Relaxed surfaces of GdVO3 (Pnma)

Miller indices refer to the conventional cell with roughly a = 5.7 Å, b = 7.6 Å, c = 5.3 Å. A slab's termination, or an adsorbate's site, needn't be the most stable one. Unless it was free, the lattice is the bulk crystal's, which may come from another functional.

A (121) slab (12 Gd, 36 O and 12 V atoms, net moment 60 μB), relaxed in r2SCAN:
60
Lattice="7.7839 0 0 -0.5246 10.8558 0 0 0 23.1552" pbc="T T F"
O 7.158 9.075 7.841
O 3.82 1.594 7.933
O -0.132 3.433 7.965
O 4.013 7.03 7.974
O 1.981 5.162 8.376
Gd 1.965 2.721 8.721
Gd 5.714 2.68 8.787
V 0.125 5.097 8.848
V -0.275 10.483 8.834
V 4.111 0.017 8.887
V 3.821 5.423 8.859
O 6.137 0.411 8.973
O 1.75 10.183 8.953
Gd 5.873 7.768 9.083
Gd 2.13 7.929 9.068
O 5.864 5.25 9.226
O 0.203 6.931 9.739
O 3.672 3.634 9.898
O 4.164 9.085 9.93
O 0.809 1.35 10.052
O 0.562 4.156 10.523
O 3.313 6.456 10.455
O 7.295 9.611 10.611
O 3.92 0.798 10.667
O 6.065 2.544 10.999
Gd 6.035 0.048 11.325
Gd 1.456 10.81 11.504
V 0.262 2.522 11.578
V 4.154 2.522 11.578
O 5.879 7.365 11.577
V 0 7.95 11.578
V 3.892 7.95 11.578
O 1.904 8.534 11.579
Gd 6.328 5.09 11.651
Gd 2.273 4.996 11.83
O 2.244 2.5 12.156
O 4.389 4.246 12.488
O 0.489 6.289 12.544
O -0.037 0.888 12.632
O 4.471 9.444 12.7
O 7.5 3.694 13.104
O 3.62 6.815 13.225
O 4.637 1.41 13.257
O -0.203 8.969 13.416
O 1.92 10.65 13.929
Gd 5.654 7.971 14.088
Gd 1.911 8.132 14.072
O 2.172 4.633 14.182
O 6.034 5.717 14.202
V 4.197 5.027 14.268
V 0.275 5.416 14.321
V 3.963 10.477 14.296
V -0.125 10.803 14.308
Gd 6.344 2.323 14.434
Gd 2.594 2.364 14.368
O 5.803 10.737 14.779
O 0.657 1.611 15.19
O 4.488 3.45 15.222
O 3.77 8.869 15.181
O 0.626 6.825 15.314

A (121) slab with OH added as an adsorbate (12 Gd, 1 H, 37 O and 12 V atoms, net moment 61 μB), relaxed in r2SCAN with the first 35 atoms held:
62
Lattice="7.7839 0 0 -0.5246 10.8558 0 0 0 23.1552" pbc="T T F"
O 7.158 9.075 6.591
O 3.82 1.594 6.683
O -0.132 3.433 6.715
O 4.013 7.03 6.724
O 1.981 5.162 7.126
Gd 1.965 2.721 7.471
Gd 5.714 2.68 7.537
V 4.111 0.017 7.637
V 0.125 5.097 7.598
V 3.821 5.423 7.609
V -0.275 10.483 7.584
O 6.137 0.411 7.723
O 1.75 10.183 7.703
Gd 5.873 7.768 7.833
Gd 2.13 7.929 7.818
O 5.864 5.25 7.976
O 0.203 6.931 8.489
O 3.672 3.634 8.648
O 4.164 9.085 8.68
O 0.809 1.35 8.802
O 3.313 6.456 9.205
O 0.562 4.156 9.273
O 3.92 0.798 9.417
O 7.295 9.611 9.361
O 6.065 2.544 9.749
Gd 6.035 0.048 10.075
V 0.262 2.522 10.328
V 4.154 2.522 10.328
O 5.879 7.365 10.327
V 0 7.95 10.328
V 3.892 7.95 10.328
O 1.904 8.534 10.329
Gd 1.456 10.81 10.254
Gd 6.328 5.09 10.401
Gd 2.273 4.996 10.58
O 2.26 2.488 10.934
O 4.38 4.266 11.215
O 0.499 6.292 11.284
O -0.012 0.87 11.363
O 4.451 9.461 11.461
O 7.454 3.67 11.878
O 4.673 1.371 11.975
O 3.617 6.857 11.971
O -0.184 8.979 12.116
O 1.89 10.636 12.63
Gd 5.697 8.028 12.81
Gd 1.892 8.158 12.792
O 2.169 4.654 12.94
O 6.043 5.79 12.885
V 4.205 5.106 12.97
V -0.116 10.824 13.02
V 0.275 5.429 13.059
V 3.952 10.524 13.093
Gd 2.658 2.348 13.219
Gd 6.289 2.299 13.27
O 5.88 10.638 13.456
O 0.656 1.577 13.936
O 4.558 3.611 13.924
O 3.754 8.952 13.922
O 0.598 6.869 14.036
O 4.164 1.004 14.532
H 4.191 0.637 15.418

A (121) slab with OH added as an adsorbate (12 Gd, 1 H, 37 O and 12 V atoms, net moment 61 μB), relaxed in r2SCAN with the first 35 atoms held:
62
Lattice="7.7839 0 0 -0.5246 10.8558 0 0 0 23.1552" pbc="T T F"
O 7.158 9.075 6.591
O 3.82 1.594 6.683
O -0.132 3.433 6.715
O 4.013 7.03 6.724
O 1.981 5.162 7.126
Gd 1.965 2.721 7.471
Gd 5.714 2.68 7.537
V 4.111 0.017 7.637
V 0.125 5.097 7.598
V 3.821 5.423 7.609
V -0.275 10.483 7.584
O 6.137 0.411 7.723
O 1.75 10.183 7.703
Gd 5.873 7.768 7.833
Gd 2.13 7.929 7.818
O 5.864 5.25 7.976
O 0.203 6.931 8.489
O 3.672 3.634 8.648
O 4.164 9.085 8.68
O 0.809 1.35 8.802
O 3.313 6.456 9.205
O 0.562 4.156 9.273
O 3.92 0.798 9.417
O 7.295 9.611 9.361
O 6.065 2.544 9.749
Gd 6.035 0.048 10.075
V 0.262 2.522 10.328
V 4.154 2.522 10.328
O 5.879 7.365 10.327
V 0 7.95 10.328
V 3.892 7.95 10.328
O 1.904 8.534 10.329
Gd 1.456 10.81 10.254
Gd 6.328 5.09 10.401
Gd 2.273 4.996 10.58
O 2.244 2.504 10.892
O 4.377 4.253 11.231
O 0.499 6.298 11.348
O -0.023 0.885 11.383
O 4.472 9.446 11.446
O 7.512 3.705 11.834
O 4.636 1.44 12.041
O 3.614 6.815 11.964
O -0.207 8.949 12.174
O 1.935 10.616 12.629
Gd 5.632 7.969 12.831
Gd 1.933 8.15 12.774
O 2.149 4.638 12.934
O 6.022 5.724 12.879
V 4.188 5.019 13.018
V 3.989 10.505 13.03
Gd 2.619 2.351 13.09
V -0.121 10.783 13.051
V 0.223 5.369 13.156
Gd 6.427 2.391 13.299
O 5.816 10.746 13.542
O 3.764 8.868 13.91
O 0.733 1.53 13.961
O 4.443 3.481 13.973
O 0.584 6.777 14.011
O 7.481 4.122 14.54
H 0.428 3.756 15.047

A (121) slab (12 Gd, 36 O and 12 V atoms, net moment 60 μB), relaxed in HSE06+D4 with the first 35 atoms held:
60
Lattice="7.7839 0 0 -0.5246 10.8558 0 0 0 23.1552" pbc="T T F"
O 7.158 9.075 6.591
O 3.82 1.594 6.683
O -0.132 3.433 6.715
O 4.013 7.03 6.724
O 1.981 5.162 7.126
Gd 1.965 2.721 7.471
Gd 5.714 2.68 7.537
V 4.111 0.017 7.637
V 0.125 5.097 7.598
V 3.821 5.423 7.609
V -0.275 10.483 7.584
O 6.137 0.411 7.723
O 1.75 10.183 7.703
Gd 5.873 7.768 7.833
Gd 2.13 7.929 7.818
O 5.864 5.25 7.976
O 0.203 6.931 8.489
O 3.672 3.634 8.648
O 4.164 9.085 8.68
O 0.809 1.35 8.802
O 3.313 6.456 9.205
O 0.562 4.156 9.273
O 3.92 0.798 9.417
O 7.295 9.611 9.361
O 6.065 2.544 9.749
Gd 6.035 0.048 10.075
V 0.262 2.522 10.328
V 4.154 2.522 10.328
O 5.879 7.365 10.327
V 0 7.95 10.328
V 3.892 7.95 10.328
O 1.904 8.534 10.329
Gd 1.456 10.81 10.254
Gd 6.328 5.09 10.401
Gd 2.273 4.996 10.58
O 2.247 2.508 10.893
O 4.393 4.24 11.225
O 0.489 6.291 11.278
O -0.032 0.889 11.357
O 4.477 9.438 11.43
O 7.495 3.687 11.848
O 4.62 1.414 12.003
O 3.618 6.815 11.964
O -0.211 8.976 12.167
O 1.915 10.651 12.653
Gd 5.644 7.968 12.817
Gd 1.91 8.127 12.81
O 2.178 4.628 12.906
O 6.027 5.727 12.922
V 4.199 5.023 13.001
V 3.952 10.482 13.01
V -0.129 10.804 13.038
Gd 2.577 2.381 13.092
V 0.273 5.421 13.054
Gd 6.332 2.314 13.167
O 5.79 10.784 13.512
O 0.654 1.619 13.903
O 4.483 3.445 13.946
O 3.777 8.862 13.888
O 0.641 6.828 14.042

A (121) slab with OH added as an adsorbate (12 Gd, 1 H, 37 O and 12 V atoms, net moment 61 μB), relaxed in HSE06+D4 with the first 35 atoms held:
62
Lattice="7.7839 0 0 -0.5246 10.8558 0 0 0 23.1552" pbc="T T F"
O 7.158 9.075 6.591
O 3.82 1.594 6.683
O -0.132 3.433 6.715
O 4.013 7.03 6.724
O 1.981 5.162 7.126
Gd 1.965 2.721 7.471
Gd 5.714 2.68 7.537
V 4.111 0.017 7.637
V 0.125 5.097 7.598
V 3.821 5.423 7.609
V -0.275 10.483 7.584
O 6.137 0.411 7.723
O 1.75 10.183 7.703
Gd 5.873 7.768 7.833
Gd 2.13 7.929 7.818
O 5.864 5.25 7.976
O 0.203 6.931 8.489
O 3.672 3.634 8.648
O 4.164 9.085 8.68
O 0.809 1.35 8.802
O 3.313 6.456 9.205
O 0.562 4.156 9.273
O 3.92 0.798 9.417
O 7.295 9.611 9.361
O 6.065 2.544 9.749
Gd 6.035 0.048 10.075
V 0.262 2.522 10.328
V 4.154 2.522 10.328
O 5.879 7.365 10.327
V 0 7.95 10.328
V 3.892 7.95 10.328
O 1.904 8.534 10.329
Gd 1.456 10.81 10.254
Gd 6.328 5.09 10.401
Gd 2.273 4.996 10.58
O 2.267 2.493 10.931
O 4.384 4.27 11.194
O -0.027 0.882 11.345
O 0.512 6.305 11.279
O 4.453 9.453 11.46
O 7.456 3.676 11.873
O 4.658 1.328 11.972
O 3.626 6.88 11.984
O -0.193 8.977 12.103
O 1.911 10.612 12.586
Gd 5.717 8.011 12.773
Gd 1.866 8.141 12.753
O 2.176 4.651 12.924
O 6.045 5.797 12.859
V 4.211 5.09 12.961
V 0.276 5.423 13.042
V -0.096 10.811 13.012
V 3.949 10.507 13.075
Gd 6.29 2.266 13.228
Gd 2.642 2.356 13.198
O 5.829 10.649 13.444
O 0.646 1.59 13.91
O 4.566 3.577 13.89
O 3.729 9.016 13.896
O 0.596 6.884 14.008
O 4.118 0.968 14.491
H 4.155 0.608 15.375

A (121) slab with H2O added as an adsorbate (12 Gd, 2 H, 37 O and 12 V atoms, net moment 60 μB), relaxed in r2SCAN+U with the first 19 atoms held:
63
Lattice="7.8053 0 0 -0.5237 10.8746 0 0 0 23.1636" pbc="T T F"
O 7.159 9.067 6.585
O 3.829 1.587 6.683
O -0.138 3.41 6.726
O 4.016 7.045 6.734
O 1.988 5.128 7.11
Gd 1.973 2.718 7.465
Gd 5.734 2.661 7.542
V 0.119 5.095 7.594
V 3.835 5.41 7.615
V -0.278 10.488 7.577
V 3.594 10.873 7.63
O 6.143 0.401 7.731
O 1.754 10.172 7.708
Gd 5.885 7.771 7.825
Gd 2.139 7.923 7.808
O 5.878 5.242 7.981
O 0.206 6.927 8.475
O 3.686 3.621 8.631
O 4.175 9.085 8.682
O 0.807 1.343 8.795
O 3.314 6.456 9.211
O 0.559 4.148 9.285
O 7.299 9.609 9.349
O 3.918 0.767 9.435
O 6.055 2.531 9.767
Gd 6.038 0.005 10.083
V 0.253 2.512 10.324
V 4.144 2.498 10.338
O 5.903 7.353 10.321
V -0.011 7.949 10.296
V 3.905 7.949 10.348
O 1.904 8.547 10.322
Gd 1.437 10.814 10.258
Gd 6.297 5.062 10.42
Gd 2.283 4.996 10.577
O 2.236 2.482 10.914
O 4.357 4.189 11.286
O 0.516 6.305 11.272
O 7.738 0.876 11.372
O 4.517 9.41 11.497
O 7.525 3.678 11.861
O 3.605 6.822 11.961
O 4.596 1.379 12.064
O -0.223 9.024 12.11
O 1.908 10.632 12.695
O 6.053 5.672 12.769
Gd 1.839 8.133 12.774
Gd 5.774 7.905 12.867
O 2.132 4.684 12.974
V 0.239 5.417 13.033
Gd 2.599 2.434 13.13
V 4.173 5.135 13.082
V 3.967 10.485 13.051
V -0.13 10.847 13.074
Gd 6.304 2.343 13.183
O 5.795 10.779 13.569
O 0.65 1.638 13.932
O 4.498 3.46 14.002
O 0.364 6.964 13.96
O 3.712 8.827 14.003
H 3.885 7.666 14.536
O 4.192 6.582 14.678
H 4.292 6.343 15.602

A (121) slab with H2O added as an adsorbate (12 Gd, 2 H, 37 O and 12 V atoms, net moment 60 μB), relaxed in r2SCAN+U with the first 19 atoms held:
63
Lattice="7.8053 0 0 -0.5237 10.8746 0 0 0 23.1636" pbc="T T F"
O 7.159 9.067 6.585
O 3.829 1.587 6.683
O -0.138 3.41 6.726
O 4.016 7.045 6.734
O 1.988 5.128 7.11
Gd 1.973 2.718 7.465
Gd 5.734 2.661 7.542
V 0.119 5.095 7.594
V 3.835 5.41 7.615
V -0.278 10.488 7.577
V 3.594 10.873 7.63
O 6.143 0.401 7.731
O 1.754 10.172 7.708
Gd 5.885 7.771 7.825
Gd 2.139 7.923 7.808
O 5.878 5.242 7.981
O 0.206 6.927 8.475
O 3.686 3.621 8.631
O 4.175 9.085 8.682
O 0.811 1.342 8.79
O 3.306 6.453 9.203
O 0.557 4.151 9.29
O 3.927 0.778 9.424
O 7.299 9.604 9.359
O 6.071 2.525 9.759
Gd 6.043 0.023 10.083
Gd 1.456 10.815 10.242
V 0.259 2.509 10.331
V 4.161 2.509 10.338
O 5.891 7.357 10.329
V -0.008 7.94 10.324
V 3.892 7.944 10.315
O 1.897 8.537 10.316
Gd 6.32 5.073 10.431
Gd 2.295 4.978 10.584
O 2.253 2.473 10.897
O 4.412 4.203 11.281
O 0.501 6.29 11.305
O -0.036 0.86 11.364
O 4.46 9.436 11.454
O 7.518 3.682 11.868
O 3.615 6.805 11.948
O 4.625 1.372 12.035
O -0.218 8.941 12.194
O 1.911 10.633 12.683
Gd 5.642 7.966 12.814
Gd 1.911 8.13 12.78
O 2.173 4.581 12.908
O 6.059 5.74 12.969
Gd 2.606 2.353 13.122
V 4.151 5.077 13.121
V 0.277 5.386 13.07
V 3.962 10.479 13.058
V -0.128 10.81 13.072
Gd 6.318 2.321 13.193
O 5.802 10.756 13.545
O 0.646 1.61 13.926
O 4.484 3.395 13.988
O 3.778 8.819 13.954
O 0.846 6.726 14.124
H 2.5 6.18 14.822
O 3.488 6.191 14.874
H 3.679 7.153 14.888

A (121) slab with H2O added as an adsorbate (12 Gd, 2 H, 37 O and 12 V atoms, net moment 60 μB), relaxed in r2SCAN+U with the first 19 atoms held:
63
Lattice="7.8053 0 0 -0.5237 10.8746 0 0 0 23.1636" pbc="T T F"
O 7.159 9.067 6.585
O 3.829 1.587 6.683
O -0.138 3.41 6.726
O 4.016 7.045 6.734
O 1.988 5.128 7.11
Gd 1.973 2.718 7.465
Gd 5.734 2.661 7.542
V 0.119 5.095 7.594
V 3.835 5.41 7.615
V -0.278 10.488 7.577
V 3.594 10.873 7.63
O 6.143 0.401 7.731
O 1.754 10.172 7.708
Gd 5.885 7.771 7.825
Gd 2.139 7.923 7.808
O 5.878 5.242 7.981
O 0.206 6.927 8.475
O 3.686 3.621 8.631
O 4.175 9.085 8.682
O 0.807 1.341 8.797
O 3.303 6.461 9.208
O 0.541 4.158 9.29
O 3.916 0.77 9.422
O 7.307 9.611 9.361
O 6.063 2.52 9.756
Gd 6.042 0.019 10.087
V 0.251 2.509 10.322
V 4.148 2.5 10.311
O 5.898 7.354 10.336
V -0.002 7.948 10.326
V 3.897 7.948 10.349
O 1.902 8.544 10.338
Gd 1.447 10.801 10.258
Gd 6.326 5.089 10.417
Gd 2.254 5.012 10.581
O 2.24 2.488 10.883
O 4.375 4.22 11.223
O 0.495 6.319 11.328
O -0.042 0.884 11.396
O 4.525 9.418 11.469
O 7.502 3.673 11.857
O 4.612 1.368 12.002
O 3.592 6.788 11.971
O -0.222 9.023 12.17
O 1.914 10.655 12.719
Gd 1.849 8.067 12.849
O 2.157 4.615 12.934
O 5.997 5.674 12.887
Gd 5.726 7.914 12.859
V 4.162 5.016 13.004
Gd 2.633 2.315 13.072
V 0.236 5.3 13.105
V 3.96 10.427 13.069
V -0.141 10.81 13.086
Gd 6.288 2.315 13.167
O 5.804 10.8 13.582
O 3.792 8.804 13.925
O 0.685 1.649 14.01
O 4.445 3.408 13.961
O 0.452 6.885 14.03
H 0.371 2.989 14.697
O -0.137 3.887 14.743
H -0.185 4.226 15.641

A (121) slab with H2O added as an adsorbate (12 Gd, 2 H, 37 O and 12 V atoms, net moment 60 μB), relaxed in r2SCAN+U with the first 19 atoms held:
63
Lattice="7.8053 0 0 -0.5237 10.8746 0 0 0 23.1636" pbc="T T F"
O 7.159 9.067 6.585
O 3.829 1.587 6.683
O -0.138 3.41 6.726
O 4.016 7.045 6.734
O 1.988 5.128 7.11
Gd 1.973 2.718 7.465
Gd 5.734 2.661 7.542
V 0.119 5.095 7.594
V 3.835 5.41 7.615
V -0.278 10.488 7.577
V 3.594 10.873 7.63
O 6.143 0.401 7.731
O 1.754 10.172 7.708
Gd 5.885 7.771 7.825
Gd 2.139 7.923 7.808
O 5.878 5.242 7.981
O 0.206 6.927 8.475
O 3.686 3.621 8.631
O 4.175 9.085 8.682
O 0.811 1.354 8.803
O 3.301 6.442 9.214
O 0.552 4.149 9.295
O 3.934 0.795 9.423
O 7.301 9.614 9.364
O 6.074 2.549 9.757
Gd 6.035 0.025 10.093
Gd 1.466 10.811 10.224
V 4.168 2.52 10.347
O 5.898 7.362 10.299
V 0.003 7.939 10.317
V 3.907 7.958 10.3
O 1.904 8.532 10.292
V 0.26 2.514 10.35
Gd 6.348 5.089 10.416
Gd 2.263 4.965 10.579
O 2.264 2.48 10.937
O 4.409 4.247 11.282
O 0.495 6.269 11.282
O 7.751 0.883 11.384
O 4.436 9.439 11.446
O 7.495 3.682 11.905
O 4.687 1.441 12.026
O 3.62 6.826 11.958
O -0.173 8.952 12.152
O 1.919 10.65 12.589
Gd 1.952 8.174 12.814
Gd 5.649 8.123 12.867
O 2.221 4.638 12.974
V 4.178 5.234 12.957
O 6.038 5.838 12.985
V -0.08 10.755 13.019
V 0.276 5.45 13.094
V 3.938 10.58 13.107
Gd 6.42 2.205 13.227
Gd 2.634 2.291 13.201
O 5.878 10.641 13.473
O 0.677 1.571 13.939
O 3.753 8.854 13.954
O 4.635 3.623 14.085
O 0.706 6.843 14.081
O 4.06 1.027 14.625
H 4.55 3.674 15.042
H 3.874 0.529 15.425

A (121) slab with NH3 added as an adsorbate (12 Gd, 3 H, 1 N, 36 O and 12 V atoms, net moment 60 μB), relaxed in r2SCAN+U with the first 19 atoms held:
64
Lattice="7.8053 0 0 -0.5237 10.8746 0 0 0 23.1636" pbc="T T F"
O 7.159 9.067 6.585
O 3.829 1.587 6.683
O -0.138 3.41 6.726
O 4.016 7.045 6.734
O 1.988 5.128 7.11
Gd 1.973 2.718 7.465
Gd 5.734 2.661 7.542
V 0.119 5.095 7.594
V 3.835 5.41 7.615
V -0.278 10.488 7.577
V 3.594 10.873 7.63
O 6.143 0.401 7.731
O 1.754 10.172 7.708
Gd 5.885 7.771 7.825
Gd 2.139 7.923 7.808
O 5.878 5.242 7.981
O 0.206 6.927 8.475
O 3.686 3.621 8.631
O 4.175 9.085 8.682
O 0.811 1.344 8.801
O 3.299 6.454 9.207
O 0.551 4.16 9.293
O 3.92 0.777 9.426
O 7.306 9.613 9.361
O 6.069 2.526 9.757
Gd 6.045 0.023 10.081
V 0.259 2.512 10.326
V 4.157 2.508 10.325
O 5.897 7.359 10.332
V 0.003 7.946 10.324
V 3.892 7.946 10.333
O 1.902 8.543 10.315
Gd 1.452 10.802 10.251
Gd 6.34 5.095 10.417
Gd 2.26 5.009 10.597
O 2.248 2.491 10.91
O 4.391 4.231 11.231
O 0.506 6.32 11.326
O 7.756 0.884 11.391
O 4.502 9.43 11.452
O 7.512 3.683 11.864
O 4.636 1.385 12.024
O 3.598 6.793 11.964
O -0.21 8.994 12.16
O 1.921 10.653 12.691
Gd 5.691 7.96 12.831
Gd 1.869 8.075 12.837
O 6.009 5.721 12.908
O 2.178 4.607 12.958
V 4.185 5.018 13.018
Gd 2.614 2.334 13.107
V 0.224 5.326 13.125
V 3.954 10.453 13.054
V -0.126 10.798 13.075
Gd 6.356 2.284 13.165
O 5.812 10.76 13.563
O 3.782 8.825 13.921
O 0.674 1.606 13.97
O 4.523 3.437 13.996
O 0.55 6.867 14.078
N 7.579 4.354 15.081
H 6.591 4.325 15.325
H 0.216 3.482 15.366
H 0.18 5.132 15.598

A (121) slab with NH3 added as an adsorbate (12 Gd, 3 H, 1 N, 36 O and 12 V atoms, net moment 60 μB), relaxed in r2SCAN+U with the first 19 atoms held:
64
Lattice="7.8053 0 0 -0.5237 10.8746 0 0 0 23.1636" pbc="T T F"
O 7.159 9.067 6.585
O 3.829 1.587 6.683
O -0.138 3.41 6.726
O 4.016 7.045 6.734
O 1.988 5.128 7.11
Gd 1.973 2.718 7.465
Gd 5.734 2.661 7.542
V 0.119 5.095 7.594
V 3.835 5.41 7.615
V -0.278 10.488 7.577
V 3.594 10.873 7.63
O 6.143 0.401 7.731
O 1.754 10.172 7.708
Gd 5.885 7.771 7.825
Gd 2.139 7.923 7.808
O 5.878 5.242 7.981
O 0.206 6.927 8.475
O 3.686 3.621 8.631
O 4.175 9.085 8.682
O 0.802 1.344 8.78
O 3.303 6.454 9.212
O 0.567 4.157 9.296
O 3.924 0.784 9.413
O 7.303 9.607 9.373
O 6.07 2.542 9.762
Gd 6.025 0.001 10.089
Gd 1.454 10.815 10.227
V 0.266 2.5 10.306
V 4.157 2.509 10.321
O 5.891 7.333 10.255
V 3.914 7.944 10.331
O 1.89 8.547 10.347
Gd 6.313 5.073 10.425
V -0.046 7.938 10.35
Gd 2.313 4.989 10.596
O 2.249 2.483 10.888
O 4.387 4.211 11.288
O 0.555 6.314 11.339
O 7.743 0.856 11.362
O 4.488 9.404 11.483
O 7.57 3.653 11.865
O 4.615 1.362 11.983
O 3.624 6.802 11.97
O -0.281 8.886 12.283
O 1.864 10.646 12.603
Gd 1.89 8.152 12.735
O 6.178 5.652 12.793
O 2.129 4.566 12.997
V 0.275 5.241 12.981
Gd 5.511 7.865 13.024
V 3.924 10.493 13.032
Gd 2.581 2.332 13.11
V -0.171 10.758 13.053
Gd 6.313 2.249 13.159
V 4.222 5.04 13.15
O 5.758 10.765 13.574
O 0.631 1.586 13.921
O 3.591 8.935 13.949
O 4.521 3.34 13.978
O 0.67 6.782 14.198
N 4.502 6.364 14.702
H 0.983 6.565 15.08
H 3.757 6.81 15.226
H 5.081 5.869 15.374

A (121) slab with NH3 added as an adsorbate (12 Gd, 3 H, 1 N, 36 O and 12 V atoms, net moment 60 μB), relaxed in r2SCAN+U with the first 19 atoms held:
64
Lattice="7.8053 0 0 -0.5237 10.8746 0 0 0 23.1636" pbc="T T F"
O 7.159 9.067 6.585
O 3.829 1.587 6.683
O -0.138 3.41 6.726
O 4.016 7.045 6.734
O 1.988 5.128 7.11
Gd 1.973 2.718 7.465
Gd 5.734 2.661 7.542
V 0.119 5.095 7.594
V 3.835 5.41 7.615
V -0.278 10.488 7.577
V 3.594 10.873 7.63
O 6.143 0.401 7.731
O 1.754 10.172 7.708
Gd 5.885 7.771 7.825
Gd 2.139 7.923 7.808
O 5.878 5.242 7.981
O 0.206 6.927 8.475
O 3.686 3.621 8.631
O 4.175 9.085 8.682
O 0.81 1.342 8.791
O 3.305 6.456 9.207
O 0.561 4.152 9.288
O 3.927 0.777 9.423
O 7.301 9.606 9.363
O 6.072 2.528 9.757
Gd 6.044 0.027 10.08
Gd 1.455 10.815 10.244
V 0.262 2.511 10.326
V 4.163 2.512 10.331
O 5.893 7.357 10.334
V -0.007 7.943 10.327
V 3.892 7.948 10.32
O 1.897 8.542 10.327
Gd 6.323 5.076 10.431
Gd 2.294 4.982 10.587
O 2.254 2.48 10.895
O 4.409 4.207 11.273
O 0.505 6.294 11.301
O -0.038 0.865 11.367
O 4.471 9.439 11.453
O 7.52 3.682 11.861
O 4.628 1.386 12.027
O 3.617 6.811 11.966
O -0.223 8.953 12.205
O 1.914 10.645 12.681
Gd 5.637 7.966 12.821
Gd 1.909 8.135 12.805
O 2.174 4.597 12.92
O 6.07 5.733 12.955
Gd 2.606 2.361 13.112
V 4.174 5.078 13.119
V 0.28 5.402 13.073
V 3.965 10.492 13.05
V -0.13 10.815 13.071
Gd 6.324 2.325 13.183
O 5.802 10.775 13.556
O 0.652 1.616 13.934
O 4.491 3.396 14.006
O 3.774 8.85 13.951
O 0.774 6.762 14.121
H 2.64 6.001 15.047
N 3.66 6.073 15.012
H 3.856 7.065 15.15
H 4.043 5.541 15.785

A (121) slab with NH3 added as an adsorbate (12 Gd, 3 H, 1 N, 36 O and 12 V atoms, net moment 60 μB), relaxed in r2SCAN+U with the first 19 atoms held:
64
Lattice="7.8053 0 0 -0.5237 10.8746 0 0 0 23.1636" pbc="T T F"
O 7.159 9.067 6.585
O 3.829 1.587 6.683
O -0.138 3.41 6.726
O 4.016 7.045 6.734
O 1.988 5.128 7.11
Gd 1.973 2.718 7.465
Gd 5.734 2.661 7.542
V 0.119 5.095 7.594
V 3.835 5.41 7.615
V -0.278 10.488 7.577
V 3.594 10.873 7.63
O 6.143 0.401 7.731
O 1.754 10.172 7.708
Gd 5.885 7.771 7.825
Gd 2.139 7.923 7.808
O 5.878 5.242 7.981
O 0.206 6.927 8.475
O 3.686 3.621 8.631
O 4.175 9.085 8.682
O 0.806 1.346 8.801
O 3.301 6.456 9.207
O 0.558 4.158 9.291
O 3.926 0.781 9.427
O 7.303 9.612 9.362
O 6.075 2.535 9.758
Gd 6.057 0.037 10.092
V 0.261 2.51 10.337
V 4.165 2.51 10.327
O 5.895 7.354 10.325
V 3.896 7.949 10.319
V -0.006 7.951 10.321
O 1.9 8.541 10.324
Gd 1.448 10.815 10.26
Gd 6.351 5.083 10.412
Gd 2.278 4.995 10.589
O 2.256 2.499 10.903
O 4.403 4.243 11.231
O 0.502 6.299 11.309
O -0.039 0.891 11.409
O 4.483 9.438 11.447
O 7.531 3.691 11.876
O 4.651 1.388 12.014
O 3.626 6.812 11.973
O -0.222 8.962 12.152
O 1.932 10.659 12.648
Gd 5.644 7.973 12.821
Gd 1.909 8.135 12.805
O 2.185 4.624 12.946
V 4.218 5.005 13.034
O 6.054 5.729 12.958
V 3.97 10.489 13.04
Gd 2.585 2.35 13.109
V 0.277 5.416 13.09
Gd 6.394 2.259 13.176
V -0.085 10.729 13.155
O 5.795 10.754 13.576
O 3.758 8.855 13.937
O 0.68 1.604 13.979
O 4.511 3.416 13.968
O 0.639 6.851 14.104
H 0.309 8.625 15.102
N 0.273 9.651 15.078
H 7.262 9.946 15.605
H 1.086 9.993 15.581

A (121) slab (12 Gd, 36 O and 12 V atoms, net moment 60 μB), relaxed in r2SCAN+U with the first 19 atoms held:
60
Lattice="7.8053 0 0 -0.5237 10.8746 0 0 0 23.1636" pbc="T T F"
O 7.159 9.067 6.585
O 3.829 1.587 6.683
O -0.138 3.41 6.726
O 4.016 7.045 6.734
O 1.988 5.128 7.11
Gd 1.973 2.718 7.465
Gd 5.734 2.661 7.542
V 0.119 5.095 7.594
V 3.835 5.41 7.615
V -0.278 10.488 7.577
V 3.594 10.873 7.63
O 6.143 0.401 7.731
O 1.754 10.172 7.708
Gd 5.885 7.771 7.825
Gd 2.139 7.923 7.808
O 5.878 5.242 7.981
O 0.206 6.927 8.475
O 3.686 3.621 8.631
O 4.175 9.085 8.682
O 0.811 1.343 8.795
O 3.303 6.458 9.208
O 0.554 4.151 9.287
O 3.924 0.78 9.427
O 7.305 9.609 9.363
O 6.069 2.528 9.756
Gd 6.047 0.026 10.078
Gd 1.455 10.809 10.249
V 0.257 2.511 10.329
V 4.159 2.51 10.331
O 5.895 7.356 10.324
V -0.006 7.947 10.33
V 3.897 7.948 10.329
O 1.899 8.539 10.334
Gd 6.34 5.087 10.411
Gd 2.272 4.995 10.581
O 2.25 2.492 10.904
O 4.396 4.241 11.234
O 0.489 6.287 11.297
O -0.04 0.87 11.373
O 4.491 9.438 11.451
O 7.511 3.678 11.864
O 4.629 1.401 12.031
O 3.621 6.812 11.977
O -0.218 8.967 12.188
O 1.915 10.654 12.678
Gd 1.91 8.124 12.835
O 2.177 4.62 12.928
Gd 5.652 7.972 12.851
V 4.201 5.022 13.03
O 6.041 5.725 12.952
V 3.96 10.487 13.044
Gd 2.583 2.361 13.119
V 0.267 5.407 13.083
V -0.129 10.8 13.065
Gd 6.347 2.304 13.194
O 5.805 10.771 13.55
O 0.65 1.612 13.934
O 3.777 8.852 13.926
O 4.49 3.435 13.978
O 0.643 6.823 14.078
